Relaxed surfaces of YHf3N4 (P63/mmc)

Miller indices refer to the conventional cell with roughly a = 3.3 Å, c = 21.5 Å. A slab's termination, or an adsorbate's site, needn't be the most stable one. Unless it was free, the lattice is the bulk crystal's, which may come from another functional.

A (0001) slab (12 Hf, 16 N and 4 Y atoms), relaxed in RPBE:
32
Lattice="3.2767 0 0 0 5.6755 0 0 0 36.9988" pbc="T T F"
Y 1.638 1.121 7.834
N 0 0.073 9.163
N 1.638 2.758 9.315
Hf 1.638 4.691 10.311
Hf 0 1.926 10.497
N 0 3.797 11.749
N 1.638 0.897 11.766
Hf 1.638 2.825 13.074
Hf 0 5.644 13.057
N 0 1.871 14.38
N 1.638 4.726 14.379
Hf 1.638 0.937 15.722
Hf 0 3.77 15.71
N 1.638 2.821 16.926
N 0 5.663 16.922
Y 0 1.883 18.502
Y 1.638 4.721 18.497
N 1.638 2.825 20.076
N 0 5.659 20.073
Hf 1.638 0.932 21.289
Hf 0 3.775 21.277
N 0 1.888 22.619
N 1.638 4.709 22.619
Hf 1.638 2.806 23.941
Hf 0 5.663 23.924
N 1.638 0.96 25.25
N 0 3.734 25.232
Hf 1.638 4.764 26.502
Hf 0 1.854 26.687
N 0 5.596 27.684
N 1.638 2.911 27.836
Y 0 3.959 29.164

A (0001) slab with H added as an adsorbate (1 H, 24 Hf, 32 N and 8 Y atoms), relaxed in RPBE with the first 34 atoms held:
65
Lattice="3.2767 5.6755 0 -3.2767 5.6755 0 0 0 36.9988" pbc="T T F"
Y -1.638 6.796 6.584
Y 1.638 6.796 6.584
N 0 0.073 7.913
N 0 5.748 7.913
N -1.638 8.434 8.065
N 1.638 8.434 8.065
Hf -1.638 4.691 9.061
Hf 1.638 4.691 9.061
Hf 0 1.926 9.247
Hf 0 7.601 9.247
N 0 3.797 10.499
N -1.638 6.572 10.516
N 1.638 6.572 10.516
N 0 9.473 10.499
Hf 0 5.644 11.807
Hf -1.638 8.501 11.824
Hf 1.638 8.501 11.824
Hf 0 11.32 11.807
N 0 1.871 13.13
N -1.638 4.726 13.129
N 1.638 4.726 13.129
N 0 7.546 13.13
Hf 0 3.77 14.46
Hf -1.638 6.612 14.472
Hf 1.638 6.612 14.472
Hf 0 9.445 14.46
N 0 5.663 15.672
N -1.638 8.497 15.676
N 1.638 8.497 15.676
N 0 11.338 15.672
Y -1.638 4.721 17.247
Y 1.638 4.721 17.247
Y 0 1.883 17.252
Y 0 7.558 17.252
N -0.001 5.658 18.826
N -1.638 8.499 18.826
N 1.638 8.5 18.827
N 0.001 11.334 18.826
Hf 0.001 3.772 20.018
Hf -1.638 6.606 20.025
Hf 1.638 6.606 20.027
Hf -0.001 9.448 20.018
N 0.002 1.887 21.364
N -1.638 4.711 21.365
N 1.638 4.708 21.361
N -0.002 7.563 21.364
Hf 0.003 5.662 22.674
Hf -1.638 8.484 22.689
Hf 1.638 8.483 22.692
Hf -0.003 11.338 22.675
N -0.002 3.732 23.978
N -1.638 6.632 23.991
N 1.638 6.639 23.994
N 0.002 9.408 23.978
Hf 1.638 4.765 25.229
Hf -1.638 4.759 25.255
Hf -0.011 1.851 25.424
Hf 0.01 7.526 25.423
N 0.004 5.598 26.428
N -0.004 11.274 26.428
N -1.638 2.906 26.588
N 1.638 2.9 26.575
Y 0.041 3.946 27.898
Y -0.041 9.621 27.897
H 1.64 4.113 29.429

A (0001) slab with OH added as an adsorbate (1 H, 24 Hf, 32 N, 1 O and 8 Y atoms), relaxed in RPBE with the first 34 atoms held:
66
Lattice="3.2767 5.6755 0 -3.2767 5.6755 0 0 0 36.9988" pbc="T T F"
Y -1.638 6.796 6.584
Y 1.638 6.796 6.584
N 0 0.073 7.913
N 0 5.748 7.913
N -1.638 8.434 8.065
N 1.638 8.434 8.065
Hf -1.638 4.691 9.061
Hf 1.638 4.691 9.061
Hf 0 1.926 9.247
Hf 0 7.601 9.247
N 0 3.797 10.499
N -1.638 6.572 10.516
N 1.638 6.572 10.516
N 0 9.473 10.499
Hf 0 5.644 11.807
Hf -1.638 8.501 11.824
Hf 1.638 8.501 11.824
Hf 0 11.32 11.807
N 0 1.871 13.13
N -1.638 4.726 13.129
N 1.638 4.726 13.129
N 0 7.546 13.13
Hf 0 3.77 14.46
Hf -1.638 6.612 14.472
Hf 1.638 6.612 14.472
Hf 0 9.445 14.46
N 0 5.663 15.672
N -1.638 8.497 15.676
N 1.638 8.497 15.676
N 0 11.338 15.672
Y -1.638 4.721 17.247
Y 1.638 4.721 17.247
Y 0 1.883 17.252
Y 0 7.558 17.252
N 0.001 5.658 18.827
N -1.638 8.5 18.827
N 1.638 8.499 18.827
N -0.001 11.334 18.827
Hf -0.001 3.772 20.02
Hf -1.638 6.606 20.028
Hf 1.638 6.606 20.026
Hf 0.001 9.448 20.02
N -0.002 1.887 21.364
N -1.638 4.708 21.361
N 1.638 4.711 21.364
N 0.002 7.563 21.364
Hf -0.003 5.663 22.673
Hf -1.638 8.484 22.693
Hf 1.638 8.484 22.689
Hf 0.003 11.339 22.673
N 0 3.732 23.979
N -1.638 6.641 23.999
N 1.638 6.634 23.994
N 0 9.408 23.979
Hf -1.638 4.761 25.236
Hf 1.638 4.761 25.258
Hf 0.01 1.852 25.431
Hf -0.01 7.527 25.431
N -0.002 5.598 26.422
N 0.002 11.273 26.422
N -1.638 2.907 26.573
N 1.638 2.908 26.582
Y -0.037 3.95 27.928
Y 0.037 9.626 27.928
O -1.638 4.182 29.526
H -1.638 4.349 30.478

A (10-12) slab (24 Hf, 32 N and 8 Y atoms), relaxed in RPBE:
64
Lattice="3.2767 0 0 0 22.4287 0 0 0 30.9767" pbc="T T F"
N 0 17.123 8.034
Hf 1.638 17.963 8.954
Y 0 15.146 9.133
N 1.638 13.425 9.683
N 0 19.187 10.258
N 1.638 16.454 10.448
Hf 0 12.147 10.451
N 1.638 10.592 10.913
Hf 1.638 20.067 11.483
Hf 0 9.199 11.613
Hf 0 17.333 11.726
N 1.638 7.661 11.946
Y 1.638 14.536 11.977
N 0 12.814 12.468
Hf 0 6.208 12.603
N 0 21.191 12.572
N 1.638 4.726 12.921
N 1.638 18.475 12.884
Hf 1.638 11.444 13.172
N 0 15.766 13.286
Y 0 3.019 13.37
N 0 9.904 13.612
Hf 1.638 22.296 13.741
Hf 1.638 8.429 14.23
Hf 0 19.497 14.177
Hf 1.638 16.75 14.481
N 0 6.835 14.582
Y 0 13.852 14.803
N 0 0.839 14.916
Hf 1.638 5.293 15.208
N 1.638 20.666 15.237
N 1.638 12.125 15.352
N 0 3.841 15.625
N 0 17.728 15.74
Hf 0 10.673 15.769
N 1.638 15.127 16.06
Y 1.638 2.114 16.174
N 1.638 9.131 16.395
Hf 0 21.645 16.496
Hf 0 7.537 16.747
Hf 1.638 18.898 16.8
Hf 0 16.099 17.235
N 1.638 6.062 17.365
Y 1.638 12.947 17.607
N 1.638 0.2 17.69
Hf 0 4.522 17.805
N 0 11.24 18.056
N 0 19.919 18.093
Hf 1.638 9.758 18.374
N 1.638 17.204 18.405
N 1.638 3.152 18.509
Y 0 1.43 19
N 0 8.305 19.031
Hf 1.638 21.061 19.251
Hf 1.638 6.767 19.364
Hf 0 18.328 19.494
N 0 5.374 20.063
Hf 1.638 3.819 20.525
N 0 21.941 20.529
N 1.638 19.208 20.719
N 0 2.541 21.294
Y 1.638 0.82 21.843
Hf 0 20.432 22.023
N 1.638 21.271 22.942

A (10-12) slab with H added as an adsorbate (1 H, 48 Hf, 64 N and 16 Y atoms), relaxed in RPBE with the first 64 atoms held:
129
Lattice="6.5535 0 0 0 22.4287 0 0 0 30.9767" pbc="T T F"
N 0 17.123 6.784
N 3.277 17.123 6.784
Hf 1.638 17.963 7.704
Hf 4.915 17.963 7.704
Y 0 15.146 7.883
Y 3.277 15.146 7.883
N 1.638 13.425 8.433
N 4.915 13.425 8.433
N 0 19.187 9.008
N 3.277 19.187 9.008
Hf 0 12.147 9.201
Hf 3.277 12.147 9.201
N 1.638 16.454 9.198
N 4.915 16.454 9.198
N 1.638 10.592 9.663
N 4.915 10.592 9.663
Hf 1.638 20.067 10.233
Hf 4.915 20.067 10.233
Hf 0 9.199 10.363
Hf 3.277 9.199 10.363
Hf 0 17.333 10.476
Hf 3.277 17.333 10.476
N 1.638 7.661 10.696
N 4.915 7.661 10.696
Y 1.638 14.536 10.727
Y 4.915 14.536 10.727
N 0 12.814 11.218
N 3.277 12.814 11.218
N 0 21.191 11.322
N 3.277 21.191 11.322
Hf 0 6.208 11.353
Hf 3.277 6.208 11.353
N 1.638 18.475 11.634
N 4.915 18.475 11.634
N 1.638 4.726 11.671
N 4.915 4.726 11.671
Hf 1.638 11.444 11.922
Hf 4.915 11.444 11.922
N 0 15.766 12.036
N 3.277 15.766 12.036
Y 0 3.019 12.12
Y 3.277 3.019 12.12
N 0 9.904 12.362
N 3.277 9.904 12.362
Hf 1.638 22.296 12.491
Hf 4.915 22.296 12.491
Hf 0 19.497 12.927
Hf 3.277 19.497 12.927
Hf 1.638 8.429 12.98
Hf 4.915 8.429 12.98
Hf 1.638 16.75 13.231
Hf 4.915 16.75 13.231
N 0 6.835 13.332
N 3.277 6.835 13.332
Y 0 13.852 13.553
Y 3.277 13.852 13.553
N 0 0.839 13.666
N 3.277 0.839 13.666
Hf 1.638 5.293 13.958
Hf 4.915 5.293 13.958
N 1.638 20.666 13.987
N 4.915 20.666 13.987
N 1.638 12.125 14.102
N 4.915 12.125 14.102
N 0 3.841 14.378
N 3.277 3.84 14.378
Hf 0 10.68 14.528
Hf 3.277 10.674 14.523
N 3.277 17.729 14.489
N 0 17.757 14.462
N 1.625 15.121 14.829
N 4.928 15.121 14.829
Y 1.638 2.113 14.92
Y 4.915 2.113 14.92
N 1.635 9.137 15.149
N 4.918 9.137 15.149
Hf 0 21.644 15.248
Hf 3.277 21.646 15.252
Hf 0 7.544 15.497
Hf 3.277 7.547 15.494
Hf 1.642 18.9 15.559
Hf 4.912 18.9 15.559
Hf 0 16.129 15.971
Hf 3.277 16.114 15.994
N 1.638 6.067 16.115
N 4.915 6.067 16.115
N 1.638 0.206 16.44
N 4.916 0.206 16.44
Y 1.635 12.962 16.357
Y 4.919 12.962 16.357
Hf 0 4.523 16.556
Hf 3.277 4.524 16.554
N 0 11.243 16.821
N 3.277 11.25 16.796
N 0 19.93 16.84
N 3.277 19.926 16.842
Hf 1.639 9.768 17.129
Hf 4.914 9.768 17.129
H 0 14.372 17.118
N 1.64 17.199 17.165
N 4.914 17.199 17.165
N 1.639 3.157 17.257
N 4.915 3.157 17.257
Y 0 1.431 17.748
Y 3.277 1.432 17.748
N 0 8.307 17.775
N 3.277 8.313 17.785
Hf 1.641 21.061 18
Hf 4.913 21.061 18
Hf 1.638 6.772 18.115
Hf 4.915 6.772 18.115
Hf 0 18.341 18.241
Hf 3.277 18.333 18.25
N 0 5.381 18.814
N 3.277 5.38 18.813
Hf 1.638 3.824 19.274
Hf 4.915 3.824 19.274
N 0 21.95 19.279
N 3.277 21.951 19.28
N 1.637 19.215 19.475
N 4.916 19.215 19.475
N 0 2.548 20.043
N 3.277 2.548 20.042
Y 1.638 0.825 20.593
Y 4.915 0.825 20.593
Hf 0 20.44 20.772
Hf 3.277 20.44 20.774
N 1.638 21.282 21.692
N 4.915 21.282 21.692

A (10-12) slab with H added as an adsorbate (1 H, 48 Hf, 64 N and 16 Y atoms), relaxed in RPBE with the first 64 atoms held:
129
Lattice="6.5535 0 0 0 22.4287 0 0 0 30.9767" pbc="T T F"
N 0 17.123 6.784
N 3.277 17.123 6.784
Hf 1.638 17.963 7.704
Hf 4.915 17.963 7.704
Y 0 15.146 7.883
Y 3.277 15.146 7.883
N 1.638 13.425 8.433
N 4.915 13.425 8.433
N 0 19.187 9.008
N 3.277 19.187 9.008
Hf 0 12.147 9.201
Hf 3.277 12.147 9.201
N 1.638 16.454 9.198
N 4.915 16.454 9.198
N 1.638 10.592 9.663
N 4.915 10.592 9.663
Hf 1.638 20.067 10.233
Hf 4.915 20.067 10.233
Hf 0 9.199 10.363
Hf 3.277 9.199 10.363
Hf 0 17.333 10.476
Hf 3.277 17.333 10.476
N 1.638 7.661 10.696
N 4.915 7.661 10.696
Y 1.638 14.536 10.727
Y 4.915 14.536 10.727
N 0 12.814 11.218
N 3.277 12.814 11.218
N 0 21.191 11.322
N 3.277 21.191 11.322
Hf 0 6.208 11.353
Hf 3.277 6.208 11.353
N 1.638 18.475 11.634
N 4.915 18.475 11.634
N 1.638 4.726 11.671
N 4.915 4.726 11.671
Hf 1.638 11.444 11.922
Hf 4.915 11.444 11.922
N 0 15.766 12.036
N 3.277 15.766 12.036
Y 0 3.019 12.12
Y 3.277 3.019 12.12
N 0 9.904 12.362
N 3.277 9.904 12.362
Hf 1.638 22.296 12.491
Hf 4.915 22.296 12.491
Hf 0 19.497 12.927
Hf 3.277 19.497 12.927
Hf 1.638 8.429 12.98
Hf 4.915 8.429 12.98
Hf 1.638 16.75 13.231
Hf 4.915 16.75 13.231
N 0 6.835 13.332
N 3.277 6.835 13.332
Y 0 13.852 13.553
Y 3.277 13.852 13.553
N 0 0.839 13.666
N 3.277 0.839 13.666
Hf 1.638 5.293 13.958
Hf 4.915 5.293 13.958
N 1.638 20.666 13.987
N 4.915 20.666 13.987
N 1.638 12.125 14.102
N 4.915 12.125 14.102
N 0 3.838 14.374
N 3.277 3.838 14.374
Hf 0 10.671 14.522
Hf 3.277 10.671 14.522
N 0.001 17.732 14.487
N 3.276 17.732 14.487
N 1.638 15.127 14.812
N 4.915 15.127 14.812
Y 1.638 2.112 14.918
Y 4.915 2.111 14.921
N 1.638 9.132 15.147
N 4.915 9.132 15.148
Hf 0 21.643 15.247
Hf 3.277 21.643 15.247
Hf 0 7.542 15.497
Hf 3.277 7.542 15.497
Hf 4.915 18.906 15.546
Hf 1.638 18.906 15.552
Hf 3.277 16.108 15.987
Hf 6.553 16.108 15.987
N 1.638 6.06 16.115
N 4.915 6.061 16.116
N 1.638 0.201 16.43
N 4.915 0.207 16.431
Y 1.638 12.953 16.355
Y 4.915 12.953 16.355
Hf -0.001 4.518 16.549
Hf 3.277 4.518 16.549
N 0 11.24 16.808
N 3.277 11.24 16.808
N 0.003 19.928 16.833
N 3.273 19.928 16.833
Hf 1.638 9.76 17.127
Hf 4.915 9.759 17.128
N 1.638 17.199 17.159
N 4.915 17.196 17.159
N 1.638 3.155 17.258
N 4.915 3.153 17.266
Y 0.003 1.412 17.754
Y 3.274 1.412 17.754
N 0 8.304 17.781
N 3.276 8.304 17.781
Hf 4.915 21.047 17.987
Hf 1.638 21.061 18.018
Hf 1.638 6.766 18.114
Hf 4.915 6.763 18.115
Hf 0.004 18.327 18.231
Hf 3.273 18.327 18.231
N -0.001 5.37 18.817
N 3.277 5.37 18.817
Hf 1.638 3.828 19.267
Hf 4.915 3.819 19.274
N 0.008 21.937 19.302
N 3.269 21.937 19.302
N 1.638 19.218 19.489
N 4.915 19.2 19.517
N 0.007 2.533 20.05
N 3.27 2.533 20.05
Y 4.915 0.806 20.591
Y 1.638 0.862 20.565
Hf 3.334 20.382 20.705
Hf 6.497 20.382 20.705
N 4.915 21.238 21.705
N 1.638 21.182 21.824
H 1.638 21.293 22.841

A (10-12) slab with OH added as an adsorbate (1 H, 48 Hf, 64 N, 1 O and 16 Y atoms), relaxed in RPBE with the first 64 atoms held:
130
Lattice="6.5535 0 0 0 22.4287 0 0 0 30.9767" pbc="T T F"
N 0 17.123 6.784
N 3.277 17.123 6.784
Hf 1.638 17.963 7.704
Hf 4.915 17.963 7.704
Y 0 15.146 7.883
Y 3.277 15.146 7.883
N 1.638 13.425 8.433
N 4.915 13.425 8.433
N 0 19.187 9.008
N 3.277 19.187 9.008
Hf 0 12.147 9.201
Hf 3.277 12.147 9.201
N 1.638 16.454 9.198
N 4.915 16.454 9.198
N 1.638 10.592 9.663
N 4.915 10.592 9.663
Hf 1.638 20.067 10.233
Hf 4.915 20.067 10.233
Hf 0 9.199 10.363
Hf 3.277 9.199 10.363
Hf 0 17.333 10.476
Hf 3.277 17.333 10.476
N 1.638 7.661 10.696
N 4.915 7.661 10.696
Y 1.638 14.536 10.727
Y 4.915 14.536 10.727
N 0 12.814 11.218
N 3.277 12.814 11.218
N 0 21.191 11.322
N 3.277 21.191 11.322
Hf 0 6.208 11.353
Hf 3.277 6.208 11.353
N 1.638 18.475 11.634
N 4.915 18.475 11.634
N 1.638 4.726 11.671
N 4.915 4.726 11.671
Hf 1.638 11.444 11.922
Hf 4.915 11.444 11.922
N 0 15.766 12.036
N 3.277 15.766 12.036
Y 0 3.019 12.12
Y 3.277 3.019 12.12
N 0 9.904 12.362
N 3.277 9.904 12.362
Hf 1.638 22.296 12.491
Hf 4.915 22.296 12.491
Hf 0 19.497 12.927
Hf 3.277 19.497 12.927
Hf 1.638 8.429 12.98
Hf 4.915 8.429 12.98
Hf 1.638 16.75 13.231
Hf 4.915 16.75 13.231
N 0 6.835 13.332
N 3.277 6.835 13.332
Y 0 13.852 13.553
Y 3.277 13.852 13.553
N 0 0.839 13.666
N 3.277 0.839 13.666
Hf 1.638 5.293 13.958
Hf 4.915 5.293 13.958
N 1.638 20.666 13.987
N 4.915 20.666 13.987
N 1.638 12.125 14.102
N 4.915 12.125 14.102
N 0 3.841 14.377
N 3.277 3.84 14.377
Hf 0 10.675 14.525
Hf 3.277 10.676 14.523
N 3.277 17.734 14.486
N 0 17.76 14.466
N 1.619 15.12 14.844
N 4.935 15.12 14.844
Y 1.638 2.114 14.92
Y 4.916 2.114 14.92
N 1.637 9.132 15.146
N 4.917 9.132 15.146
Hf 0 21.647 15.251
Hf 3.277 21.649 15.254
Hf 0 7.541 15.497
Hf 3.277 7.545 15.494
Hf 1.643 18.911 15.56
Hf 4.911 18.911 15.56
Hf 0 16.148 15.979
Hf 3.277 16.131 15.985
N 1.638 6.064 16.113
N 4.915 6.064 16.113
N 1.638 0.211 16.439
N 4.916 0.211 16.439
Y 1.631 12.954 16.382
Y 4.921 12.954 16.382
Hf 0 4.522 16.555
Hf 3.277 4.524 16.554
N 0 11.223 16.81
N 3.277 11.247 16.794
N 0 19.94 16.839
N 3.277 19.927 16.846
Hf 1.639 9.756 17.127
Hf 4.914 9.757 17.127
N 1.64 17.209 17.162
N 4.914 17.209 17.162
N 1.639 3.158 17.258
N 4.915 3.158 17.258
O 6.552 14.367 17.414
Y 0.001 1.433 17.749
Y 3.277 1.433 17.749
N 0 8.303 17.775
N 3.277 8.31 17.787
Hf 1.643 21.068 18.001
Hf 4.911 21.068 18.002
Hf 1.639 6.769 18.114
Hf 4.916 6.769 18.114
Hf 0 18.36 18.241
Hf 3.277 18.335 18.254
H 0.001 14.6 18.356
N 0 5.38 18.815
N 3.277 5.378 18.815
Hf 1.639 3.826 19.275
Hf 4.916 3.826 19.275
N 0.001 21.954 19.283
N 3.277 21.954 19.284
N 1.636 19.217 19.477
N 4.917 19.217 19.477
N 0.001 2.55 20.045
N 3.277 2.55 20.044
Y 1.639 0.829 20.594
Y 4.915 0.829 20.594
Hf 0.001 20.443 20.775
Hf 3.278 20.442 20.777
N 1.639 21.281 21.697
N 4.916 21.281 21.697

A (10-10) slab (18 Hf, 24 N and 6 Y atoms), relaxed in RPBE with the first 32 atoms held:
48
Lattice="3.2767 0 0 0 21.6988 0 0 0 28.5428" pbc="T T F"
Hf 0 0 11.434
Hf 0 10.849 11.434
N 0 14.702 11.434
N 0 17.846 11.434
N 1.638 1.309 12.38
N 1.638 9.54 12.38
Hf 1.638 13.491 12.38
Hf 1.638 19.057 12.38
Hf 0 2.642 13.325
Hf 0 8.207 13.325
N 0 12.158 13.325
Y 0 16.274 13.325
N 0 20.39 13.325
Hf 1.638 0 14.271
N 1.638 3.853 14.271
N 1.638 6.997 14.271
Hf 1.638 10.849 14.271
N 1.638 14.702 14.271
N 1.638 17.846 14.271
N 0 1.309 15.217
Y 0 5.425 15.217
N 0 9.54 15.217
Hf 0 13.491 15.217
Hf 0 19.057 15.217
Hf 1.638 2.642 16.163
Hf 1.638 8.207 16.163
N 1.638 12.158 16.163
N 1.638 20.39 16.163
Hf 0 0 17.109
N 0 3.853 17.109
N 0 6.997 17.109
Hf 0 10.849 17.109
Y 0 16.274 7.749
N 1.638 14.666 8.607
N 1.638 17.882 8.607
Hf 0 13.56 9.621
Hf 0 18.988 9.621
N 1.638 12.096 10.455
Y 1.638 16.274 10.512
N 1.638 20.452 10.455
Y 1.638 5.425 18.031
N 1.638 1.246 18.088
N 1.638 9.603 18.088
Hf 0 2.711 18.922
Hf 0 8.138 18.922
N 1.638 3.817 19.935
N 1.638 7.033 19.935
Y 0 5.425 20.793

A (10-10) slab (18 Hf, 24 N and 6 Y atoms), relaxed in RPBE with the first 27 atoms held:
48
Lattice="3.2767 0 0 0 21.6988 0 0 0 28.5428" pbc="T T F"
Y 0 16.274 6.499
N 1.638 14.666 7.357
N 1.638 17.882 7.357
Hf 0 13.56 8.371
Hf 0 18.988 8.371
N 1.638 12.096 9.205
N 1.638 20.452 9.205
Y 1.638 16.274 9.262
Hf 0 0 10.184
Hf 0 10.849 10.184
N 0 14.702 10.184
N 0 17.846 10.184
N 1.638 1.309 11.13
N 1.638 9.54 11.13
Hf 1.638 13.491 11.13
Hf 1.638 19.057 11.13
Hf 0 2.642 12.075
Hf 0 8.207 12.075
N 0 12.158 12.075
Y 0 16.274 12.075
N 0 20.39 12.075
Hf 1.638 0 13.021
N 1.638 3.853 13.021
N 1.638 6.997 13.021
Hf 1.638 10.849 13.021
N 1.638 14.702 13.021
N 1.638 17.846 13.021
Y 0 5.425 13.771
Hf 0 13.392 13.838
Hf 0 19.156 13.838
N 0 1.367 13.857
N 0 9.483 13.857
Hf 1.638 2.647 14.852
Hf 1.638 8.202 14.852
N 1.638 12.209 14.964
N 1.638 20.339 14.964
Hf 0 0.076 15.681
Hf 0 10.773 15.681
N 0 3.846 15.791
N 0 7.004 15.791
Y 1.638 5.425 16.682
N 1.638 1.279 16.755
N 1.638 9.571 16.755
Hf 0 2.715 17.599
Hf 0 8.134 17.599
N 1.638 3.827 18.61
N 1.638 7.022 18.61
Y 0 5.425 19.463

A (10-10) slab with H added as an adsorbate (1 H, 36 Hf, 48 N and 12 Y atoms), relaxed in RPBE with the first 54 atoms held:
97
Lattice="6.5535 0 0 0 21.6988 0 0 0 28.5428" pbc="T T F"
Y 0 16.274 6.499
Y 3.277 16.274 6.499
N 1.638 14.666 7.357
N 4.915 14.666 7.357
N 1.638 17.882 7.357
N 4.915 17.882 7.357
Hf 0 13.56 8.371
Hf 3.277 13.56 8.371
Hf 0 18.988 8.371
Hf 3.277 18.988 8.371
N 1.638 12.096 9.205
N 4.915 12.096 9.205
N 1.638 20.452 9.205
N 4.915 20.452 9.205
Y 1.638 16.274 9.262
Y 4.915 16.274 9.262
Hf 0 0 10.184
Hf 3.277 0 10.184
Hf 0 10.849 10.184
Hf 3.277 10.849 10.184
N 0 14.702 10.184
N 3.277 14.702 10.184
N 0 17.846 10.184
N 3.277 17.846 10.184
N 1.638 1.309 11.13
N 4.915 1.309 11.13
N 1.638 9.54 11.13
N 4.915 9.54 11.13
Hf 1.638 13.491 11.13
Hf 4.915 13.491 11.13
Hf 1.638 19.057 11.13
Hf 4.915 19.057 11.13
Hf 0 2.642 12.075
Hf 3.277 2.642 12.075
Hf 0 8.207 12.075
Hf 3.277 8.207 12.075
N 0 12.158 12.075
N 3.277 12.158 12.075
Y 0 16.274 12.075
Y 3.277 16.274 12.075
N 0 20.39 12.075
N 3.277 20.39 12.075
Hf 1.638 0 13.021
Hf 4.915 0 13.021
N 1.638 3.853 13.021
N 4.915 3.853 13.021
N 1.638 6.997 13.021
N 4.915 6.997 13.021
Hf 1.638 10.849 13.021
Hf 4.915 10.849 13.021
N 1.638 14.702 13.021
N 4.915 14.702 13.021
N 1.638 17.846 13.021
N 4.915 17.846 13.021
N 3.278 1.373 13.849
N 6.552 1.373 13.849
Y 3.278 5.425 13.764
Y 6.552 5.425 13.764
N 3.278 9.477 13.849
N 6.552 9.477 13.849
Hf 0.001 13.391 13.836
Hf 3.276 13.391 13.836
Hf 0.001 19.157 13.836
Hf 3.276 19.157 13.836
Hf 1.638 2.643 14.846
Hf 4.915 2.65 14.848
Hf 1.638 8.206 14.846
Hf 4.915 8.2 14.848
N 1.638 12.21 14.97
N 4.915 12.208 14.968
N 1.638 20.338 14.97
N 4.915 20.34 14.968
Hf 0 0.079 15.674
Hf 3.276 0.079 15.674
Hf 0 10.77 15.674
Hf 3.276 10.77 15.674
N 3.281 3.853 15.789
N 6.549 3.853 15.789
N 3.281 6.996 15.789
N 6.549 6.996 15.789
N 4.915 1.276 16.75
Y 1.638 5.425 16.656
Y 4.915 5.425 16.705
N 4.915 9.573 16.75
N 1.638 1.283 16.758
N 1.638 9.566 16.758
Hf 0.001 2.721 17.59
Hf 3.276 2.721 17.59
Hf 0.001 8.128 17.59
Hf 3.276 8.128 17.59
N 1.638 3.835 18.566
N 4.915 3.83 18.619
N 1.638 7.014 18.566
N 4.915 7.019 18.619
Y 0.064 5.425 19.508
Y 3.213 5.425 19.508
H 1.638 5.425 21.09

A (10-10) slab with H added as an adsorbate (1 H, 36 Hf, 48 N and 12 Y atoms), relaxed in RPBE with the first 54 atoms held:
97
Lattice="6.5535 0 0 0 21.6988 0 0 0 28.5428" pbc="T T F"
Y 0 16.274 6.499
Y 3.277 16.274 6.499
N 1.638 14.666 7.357
N 4.915 14.666 7.357
N 1.638 17.882 7.357
N 4.915 17.882 7.357
Hf 0 13.56 8.371
Hf 3.277 13.56 8.371
Hf 0 18.988 8.371
Hf 3.277 18.988 8.371
N 1.638 12.096 9.205
N 4.915 12.096 9.205
N 1.638 20.452 9.205
N 4.915 20.452 9.205
Y 1.638 16.274 9.262
Y 4.915 16.274 9.262
Hf 0 0 10.184
Hf 3.277 0 10.184
Hf 0 10.849 10.184
Hf 3.277 10.849 10.184
N 0 14.702 10.184
N 3.277 14.702 10.184
N 0 17.846 10.184
N 3.277 17.846 10.184
N 1.638 1.309 11.13
N 4.915 1.309 11.13
N 1.638 9.54 11.13
N 4.915 9.54 11.13
Hf 1.638 13.491 11.13
Hf 4.915 13.491 11.13
Hf 1.638 19.057 11.13
Hf 4.915 19.057 11.13
Hf 0 2.642 12.075
Hf 3.277 2.642 12.075
Hf 0 8.207 12.075
Hf 3.277 8.207 12.075
N 0 12.158 12.075
N 3.277 12.158 12.075
Y 0 16.274 12.075
Y 3.277 16.274 12.075
N 0 20.39 12.075
N 3.277 20.39 12.075
Hf 1.638 0 13.021
Hf 4.915 0 13.021
N 1.638 3.853 13.021
N 4.915 3.853 13.021
N 1.638 6.997 13.021
N 4.915 6.997 13.021
Hf 1.638 10.849 13.021
Hf 4.915 10.849 13.021
N 1.638 14.702 13.021
N 4.915 14.702 13.021
N 1.638 17.846 13.021
N 4.915 17.846 13.021
N 3.277 1.372 13.848
Y 0 5.425 13.766
Y 3.277 5.425 13.757
N 0 9.478 13.85
N 3.277 9.477 13.848
Hf 0 13.392 13.836
Hf 3.277 13.391 13.836
Hf 0 19.156 13.836
Hf 3.277 19.158 13.836
N 0 1.372 13.85
Hf 1.639 2.645 14.846
Hf 4.914 2.645 14.846
Hf 1.639 8.205 14.846
Hf 4.914 8.205 14.846
N 1.638 12.209 14.968
N 4.916 12.209 14.968
N 1.638 20.339 14.968
N 4.916 20.339 14.968
Hf 0 0.078 15.675
Hf 3.277 0.084 15.678
Hf 0 10.771 15.675
Hf 3.277 10.765 15.677
N 0 3.853 15.801
N 3.277 3.853 15.779
N 0 6.996 15.801
N 3.277 6.996 15.779
Y 1.652 5.424 16.672
Y 4.901 5.424 16.672
N 1.637 1.281 16.76
N 4.916 1.281 16.76
N 1.637 9.568 16.76
N 4.916 9.568 16.76
Hf 0 2.706 17.585
Hf 3.277 2.724 17.586
Hf 0 8.143 17.586
Hf 3.277 8.126 17.585
N 1.642 3.848 18.593
N 4.911 3.848 18.593
N 1.642 7.002 18.593
N 4.912 7.002 18.593
Y 0 5.424 19.514
Y 3.277 5.425 19.458
H 0 5.42 21.586
